Relaxed surfaces of Zr5Sc4S9 (P-6m2)

Miller indices refer to the conventional cell with roughly a = 3.5 Å, c = 29.7 Å. A slab's termination, or an adsorbate's site, needn't be the most stable one. Unless it was free, the lattice is the bulk crystal's, which may come from another functional.

A (10-10) slab (36 S, 16 Sc and 20 Zr atoms), relaxed in r2SCAN+rVV10 with the first 36 atoms held:
72
Lattice="3.5145 0 0 0 29.6745 0 0 0 28.189" pbc="T T F"
S 0 1.704 11.558
S 0 5.097 11.558
Sc 0 9.744 11.558
Zr 0 13.127 11.558
Zr 0 16.547 11.558
Sc 0 19.93 11.558
S 0 24.577 11.558
S 0 27.97 11.558
S 1.757 8.271 12.573
S 1.757 21.404 12.573
Zr 0 0 13.587
Zr 0 3.416 13.587
Sc 0 6.798 13.587
S 0 11.446 13.587
S 0 14.837 13.587
S 0 18.229 13.587
Sc 0 22.877 13.587
Zr 0 26.258 13.587
S 1.757 1.704 14.602
S 1.757 5.097 14.602
Sc 1.757 9.744 14.602
Zr 1.757 13.127 14.602
Zr 1.757 16.547 14.602
Sc 1.757 19.93 14.602
S 1.757 24.577 14.602
S 1.757 27.97 14.602
S 0 8.271 15.616
S 0 21.404 15.616
Zr 1.757 0 16.631
Zr 1.757 3.416 16.631
Sc 1.757 6.798 16.631
S 1.757 11.446 16.631
S 1.757 14.837 16.631
S 1.757 18.229 16.631
Sc 1.757 22.877 16.631
Zr 1.757 26.258 16.631
S 0 11.442 7.556
S 0 14.837 7.605
S 0 18.233 7.556
Sc 1.757 9.889 8.596
Zr 1.757 13.145 8.578
Zr 1.757 16.529 8.578
Sc 1.757 19.785 8.596
S 0 8.203 9.317
S 0 21.472 9.317
Sc 1.757 6.848 10.54
Sc 1.757 22.826 10.54
Zr 1.757 0 10.636
S 1.757 11.446 10.575
S 1.757 14.837 10.593
S 1.757 18.229 10.575
Zr 1.757 3.382 10.677
Zr 1.757 26.292 10.677
Zr 0 13.161 17.514
Zr 0 16.514 17.514
S 0 1.703 17.596
S 0 5.097 17.617
Sc 0 9.69 17.649
Sc 0 19.984 17.649
S 0 24.578 17.617
S 0 27.971 17.596
S 1.757 8.336 18.873
S 1.757 21.338 18.873
Zr 0 0 19.589
Zr 0 3.394 19.612
Sc 0 6.65 19.597
Sc 0 23.024 19.597
Zr 0 26.281 19.612
S 1.757 1.697 20.571
S 1.757 5.098 20.637
S 1.757 24.577 20.637
S 1.757 27.978 20.571

A (10-11) slab (36 S, 16 Sc and 20 Zr atoms), relaxed in r2SCAN+rVV10 with the first 29 atoms held:
72
Lattice="3.5145 0 0 1.7572 29.8302 0 0 0 28.6252" pbc="T T F"
S 1.757 4.346 12.042
S 3.514 14.139 12.027
S 3.514 17.513 12.373
Sc 1.757 8.969 12.516
Sc 3.514 22.136 12.847
Zr 1.757 12.334 12.861
Zr 1.757 15.736 13.21
Zr 3.514 25.5 13.192
S 3.514 7.4 13.375
Zr 3.514 28.899 13.54
Sc 1.757 19.102 13.555
Zr 1.757 2.467 13.889
S 1.757 23.724 14.03
Sc 1.757 5.831 14.234
S 1.757 27.099 14.376
S 3.514 0.66 14.724
S 1.757 10.454 14.708
S 3.514 20.464 14.715
S 3.514 4.036 15.07
S 1.757 13.828 15.054
S 1.757 17.202 15.4
Sc 3.514 8.658 15.544
Zr 3.514 12.024 15.889
Sc 1.757 21.826 15.875
Zr 3.514 15.426 16.238
Zr 1.757 25.19 16.22
S 1.757 7.089 16.403
Sc 3.514 18.791 16.583
Zr 1.757 28.588 16.568
Sc 1.757 19.648 7.662
S 3.514 21.249 8.4
S 1.757 11.05 8.696
S 1.757 14.43 9.075
S 1.757 17.794 9.311
Sc 3.514 9.405 9.586
Sc 1.757 22.4 9.768
Zr 3.514 12.64 9.882
S 1.757 7.657 10.131
Zr 3.514 16.003 10.231
Zr 1.757 25.891 10.328
Sc 3.514 19.423 10.386
Zr 1.757 29.192 10.635
S 3.514 24.049 10.933
Zr 3.514 2.703 11.014
Sc 3.514 6.188 11.215
S 3.514 27.422 11.434
S 1.757 20.767 11.643
S 3.514 10.763 11.71
S 1.757 0.954 11.764
Zr 3.514 2.16 16.903
S 3.514 23.421 17.027
Sc 3.514 5.549 17.346
S 3.514 26.795 17.353
S 1.757 0.356 17.697
S 3.514 10.122 17.817
S 1.757 20.113 17.909
S 3.514 13.52 17.972
S 1.757 3.728 18.08
S 3.514 16.87 18.435
Sc 1.757 8.258 18.588
Zr 1.757 11.808 18.769
Sc 3.514 21.676 18.84
Zr 1.757 15.099 18.993
Zr 3.514 24.909 19.187
Zr 3.514 28.283 19.506
S 3.514 6.826 19.707
Zr 1.757 1.823 19.88
S 1.757 23.107 20.038
Sc 1.757 5.061 20.22
S 1.757 26.496 20.314
S 3.514 0.037 20.657
S 3.514 3.403 21.083

A (20-21) slab (63 S, 28 Sc and 35 Zr atoms), relaxed in r2SCAN+rVV10 with the first 56 atoms held:
126
Lattice="3.5145 0 0 1.7572 59.4271 0 0 0 27.8465" pbc="T T F"
Zr 3.514 12.902 11.639
Zr 1.757 32.891 11.648
Zr 3.514 16.318 11.814
Sc 1.757 36.269 11.821
Sc 3.514 19.696 11.987
S 1.757 40.91 12.059
S 3.514 24.337 12.225
S 1.757 44.298 12.233
S 1.757 8 12.403
S 3.514 27.725 12.399
S 1.757 47.685 12.407
S 3.514 31.13 12.574
Sc 1.757 52.326 12.645
S 3.514 34.518 12.747
Zr 1.757 55.704 12.818
Sc 3.514 39.159 12.985
Zr 1.757 59.115 12.993
S 1.757 21.116 13.076
Zr 3.514 3.1 13.168
Zr 3.514 42.538 13.159
Sc 3.514 6.477 13.341
Zr 3.514 45.953 13.334
Sc 3.514 49.332 13.507
S 3.514 11.119 13.579
S 3.514 53.973 13.745
S 3.514 14.506 13.753
S 3.514 17.893 13.927
S 1.757 37.636 13.923
S 3.514 57.361 13.919
S 1.757 1.339 14.094
Sc 3.514 22.535 14.165
S 1.757 4.727 14.267
Zr 3.514 25.912 14.338
Sc 1.757 9.368 14.505
Zr 3.514 29.324 14.513
S 1.757 50.751 14.596
Zr 1.757 12.746 14.679
Zr 3.514 32.735 14.688
Zr 1.757 16.162 14.854
Sc 3.514 36.113 14.861
Sc 1.757 19.54 15.027
S 3.514 40.754 15.099
S 1.757 24.181 15.265
S 3.514 44.142 15.273
S 3.514 7.844 15.443
S 1.757 27.57 15.439
S 3.514 47.529 15.446
S 1.757 30.974 15.613
Sc 3.514 52.17 15.684
S 1.757 34.362 15.787
Zr 3.514 55.548 15.858
Sc 1.757 39.003 16.025
Zr 3.514 58.959 16.033
S 3.514 20.96 16.116
Zr 1.757 2.944 16.208
Zr 1.757 42.382 16.198
S 3.514 11.435 7.544
S 3.514 14.819 7.776
S 3.514 18.21 7.904
Sc 1.757 9.825 8.493
Zr 1.757 13.078 8.66
Zr 1.757 16.454 8.839
Sc 1.757 19.7 9.022
S 3.514 41.049 9.049
S 3.514 8.087 9.096
S 3.514 44.446 9.262
S 3.514 47.841 9.386
S 3.514 21.35 9.826
Sc 1.757 39.454 10.016
Zr 1.757 42.708 10.145
Zr 3.514 55.887 10.05
Zr 3.514 59.275 10.083
Zr 1.757 3.167 10.272
Sc 1.757 6.706 10.289
Zr 1.757 46.087 10.315
Sc 1.757 49.33 10.519
S 1.757 11.271 10.558
S 3.514 37.732 10.671
S 1.757 54.149 10.693
S 1.757 14.659 10.763
S 1.757 18.046 10.919
S 1.757 57.543 10.95
S 3.514 1.477 11.139
S 3.514 4.892 11.15
Sc 1.757 22.643 11.122
Sc 3.514 9.491 11.389
Zr 1.757 26.096 11.427
S 3.514 50.931 11.381
Zr 1.757 29.485 11.567
Zr 1.757 45.758 16.238
Sc 1.757 6.354 16.46
Sc 1.757 49.225 16.522
S 1.757 10.947 16.71
S 1.757 14.353 16.676
S 1.757 53.819 16.759
S 1.757 57.208 16.909
S 1.757 17.732 17.042
S 3.514 1.183 17.084
S 3.514 37.54 17.176
S 3.514 4.572 17.293
Sc 1.757 22.365 17.318
Zr 1.757 25.794 17.334
Zr 1.757 29.18 17.508
Sc 3.514 9.127 17.561
Zr 3.514 12.688 17.573
Zr 3.514 15.916 17.736
Zr 1.757 32.566 17.7
Sc 1.757 35.816 17.831
S 3.514 50.518 17.844
Sc 3.514 19.445 18.098
S 3.514 24.045 18.326
S 3.514 27.426 18.392
S 3.514 30.822 18.574
Sc 1.757 52.172 18.66
S 1.757 7.749 18.755
S 3.514 34.223 18.801
Zr 1.757 55.415 18.836
Zr 1.757 58.803 18.986
Zr 3.514 2.761 19.189
Sc 3.514 6.012 19.36
S 1.757 20.661 19.403
S 3.514 53.655 19.777
S 3.514 57.057 19.883
S 1.757 1.017 20.056
Sc 3.514 22.286 20.074
S 1.757 4.403 20.31

A (10-12) slab (36 S, 16 Sc and 20 Zr atoms), relaxed in r2SCAN+rVV10 with the first 28 atoms held:
72
Lattice="3.5145 0 0 0 30.2924 0 0 0 26.927" pbc="T T F"
Sc 1.757 8.119 11.416
S 0 13.311 11.446
S 0 23.26 11.415
Zr 1.757 28.458 11.446
S 1.757 19.948 11.771
Zr 1.757 1.512 12.132
S 0 6.471 12.114
Zr 1.757 11.433 12.096
S 0 16.634 12.127
S 0 26.584 12.097
Sc 1.757 4.824 12.812
Zr 1.757 14.783 12.783
S 0 29.923 12.782
Sc 0 21.187 13.061
S 0 2.955 13.464
Sc 1.757 18.096 13.463
S 1.757 9.377 13.746
Zr 0 24.5 13.741
Sc 0 7.507 14.398
S 1.757 12.7 14.427
S 1.757 22.649 14.397
Zr 0 27.846 14.427
S 0 19.336 14.753
Zr 0 0.9 15.114
S 1.757 5.86 15.095
Zr 0 10.821 15.078
S 1.757 16.022 15.109
S 1.757 25.972 15.079
Sc 1.757 19.181 7.631
S 1.757 10.583 7.82
Zr 0 25.747 8.035
S 1.757 23.932 8.4
Sc 0 8.858 8.539
S 1.757 13.904 8.534
S 0 20.638 8.585
Zr 0 29.065 8.589
S 1.757 7.068 8.904
S 1.757 17.229 9.146
Zr 0 12.042 9.161
S 1.757 27.226 9.19
Zr 0 2.019 9.278
Sc 0 5.505 9.839
Zr 0 15.345 9.85
S 1.757 0.218 9.885
Sc 1.757 21.815 9.963
S 1.757 3.587 10.412
Sc 0 18.718 10.424
S 0 9.988 10.792
Zr 1.757 25.129 10.751
S 1.757 29.319 15.718
Zr 0 14.164 15.766
Sc 0 4.233 15.88
Sc 1.757 20.567 16.103
S 1.757 2.348 16.431
Sc 0 17.475 16.561
Zr 1.757 23.94 16.676
S 0 8.734 16.804
S 0 12.092 17.294
Zr 1.757 27.261 17.343
Sc 1.757 6.804 17.386
S 0 22.056 17.381
Zr 1.757 10.313 17.923
S 1.757 18.648 17.942
Zr 1.757 0.278 18.036
S 0 25.39 17.975
S 0 15.36 18.123
S 0 5.269 18.357
Zr 1.757 13.541 18.484
S 0 28.717 18.642
Sc 1.757 3.464 18.692
Sc 0 20.102 18.894
S 0 1.729 19.391

A (20-23) slab (63 S, 28 Sc and 35 Zr atoms), relaxed in r2SCAN+rVV10 with the first 54 atoms held:
126
Lattice="3.5145 0 0 1.7572 60.0473 0 0 0 27.267" pbc="T T F"
S 1.757 17.554 11.54
S 1.757 30.86 11.534
Zr 3.514 12.358 11.767
Zr 1.757 59.122 11.776
S 1.757 7.403 12.031
S 1.757 34.213 12.05
S 3.514 40.642 12.012
S 3.514 53.929 12.004
Sc 1.757 22.148 12.246
Zr 3.514 2.451 12.295
Zr 3.514 15.738 12.287
S 3.514 43.994 12.528
S 1.757 50.639 12.524
S 3.514 57.283 12.52
Sc 3.514 5.793 12.81
Sc 3.514 19.081 12.801
Zr 1.757 25.49 12.761
Sc 1.757 38.806 12.756
S 1.757 0.605 13.038
S 3.514 47.347 13.044
Zr 1.757 28.867 13.28
Zr 1.757 42.15 13.271
S 3.514 10.387 13.516
S 3.514 23.674 13.508
S 3.514 37.196 13.535
S 1.757 3.958 13.554
Zr 1.757 32.243 13.8
Zr 1.757 45.53 13.791
Sc 3.514 51.94 13.751
S 3.514 13.739 14.032
S 1.757 20.383 14.028
S 3.514 27.028 14.024
Sc 1.757 8.551 14.26
Sc 1.757 35.586 14.314
Sc 1.757 48.874 14.305
Zr 3.514 55.283 14.265
S 3.514 17.091 14.548
S 3.514 30.397 14.542
Zr 1.757 11.895 14.775
Zr 3.514 58.659 14.784
S 3.514 6.94 15.039
S 1.757 40.179 15.021
S 1.757 53.467 15.012
S 3.514 33.75 15.058
Zr 1.757 1.988 15.304
Zr 1.757 15.275 15.295
Sc 3.514 21.685 15.255
S 1.757 43.531 15.536
S 3.514 50.176 15.532
S 1.757 56.82 15.528
Sc 1.757 5.33 15.818
Sc 1.757 18.618 15.809
Zr 3.514 25.027 15.769
Sc 3.514 38.343 15.765
S 3.514 11.311 7.541
S 3.514 14.651 8.107
Sc 1.757 9.614 8.323
Sc 1.757 49.663 8.413
Zr 3.514 56.246 8.503
S 3.514 18.015 8.558
S 3.514 7.823 8.748
Zr 1.757 12.833 8.817
Zr 3.514 59.587 8.892
S 1.757 41.087 9.027
S 1.757 54.451 8.959
Zr 1.757 16.172 9.324
S 3.514 51.158 9.308
Zr 1.757 2.811 9.422
S 1.757 44.444 9.586
S 1.757 57.779 9.583
Sc 1.757 6.33 9.797
Sc 1.757 19.384 9.823
Sc 3.514 39.405 9.832
Zr 3.514 25.967 10.016
S 1.757 47.795 10.035
S 3.514 1.045 10.117
S 1.757 37.626 10.308
Zr 3.514 42.618 10.291
Zr 3.514 29.297 10.377
S 3.514 4.439 10.467
S 1.757 10.845 10.524
S 1.757 24.172 10.482
Sc 1.757 52.414 10.618
S 3.514 20.893 10.847
Zr 3.514 45.947 10.824
Zr 3.514 32.653 10.913
S 1.757 14.196 11.069
S 1.757 27.511 11.096
Sc 3.514 8.989 11.167
Sc 3.514 49.339 11.247
Zr 1.757 55.763 11.247
Sc 3.514 36.088 11.333
S 3.514 0.145 15.999
S 1.757 46.874 16.109
Zr 3.514 28.402 16.25
Zr 3.514 41.746 16.167
S 3.514 3.497 16.533
S 1.757 23.186 16.536
S 1.757 9.901 16.601
Zr 3.514 45.026 16.675
Zr 3.514 31.764 16.779
S 1.757 36.776 16.766
S 1.757 13.279 16.927
Sc 1.757 51.452 16.855
S 1.757 26.564 16.969
S 3.514 19.854 17.184
Sc 3.514 34.991 17.235
Zr 1.757 54.865 17.225
Sc 3.514 8.002 17.271
Sc 3.514 48.462 17.345
S 1.757 29.937 17.467
Zr 3.514 11.533 17.645
S 1.757 16.604 17.571
Zr 1.757 58.22 17.725
Zr 3.514 14.807 18.032
S 1.757 33.304 18.04
S 3.514 53.021 18.038
Sc 1.757 21.307 18.141
Zr 3.514 1.513 18.248
S 1.757 6.493 18.278
S 3.514 56.383 18.446
Sc 3.514 4.724 18.731
S 1.757 49.554 18.764
S 3.514 59.741 18.949
S 1.757 3.034 19.526
Sc 3.514 51.103 19.601
